Relaxed structures from a DFT study of a free-standing (100) film of 6 cation layers cut from body-centred tetragonal (P42/mnm) ZnO; indexed on a 5.5 × 5.5 × 3.3 Å cell, bare

They can include metastable forms, forms that only their symmetry keeps from distorting, and reference structures, such as a clean host or a free molecule. Many lattices were held, and may come from another functional. Learned potentials proposed many of the starting structures, and made any amorphous part.

A film (12 O and 12 Zn atoms), relaxed in r2SCAN+rVV10:
24
Lattice="3.2543 0 0 0 5.4922 0 0 0 28.3" pbc="T T F"
O 1.633 4.453 6.99
Zn 1.634 0.778 7.315
Zn 0.006 3.691 7.581
O 0.007 1.698 7.694
Zn 0.002 1.816 9.748
O 0.001 3.769 9.672
O 1.629 1.016 10.413
Zn 1.628 4.503 10.389
Zn 1.62 0.981 12.429
O 1.62 4.478 12.409
Zn 3.247 3.735 13.14
O 3.248 1.733 13.152
Zn 3.241 1.751 15.162
O 3.241 3.753 15.151
O 1.614 1.007 15.893
Zn 1.613 4.505 15.874
Zn 1.612 0.981 17.912
O 1.611 4.468 17.891
O 3.239 1.714 18.628
Zn 3.238 3.668 18.557
O 3.239 3.772 20.612
Zn 3.24 1.778 20.718
Zn 1.612 4.691 20.991
O 1.613 1.017 21.31
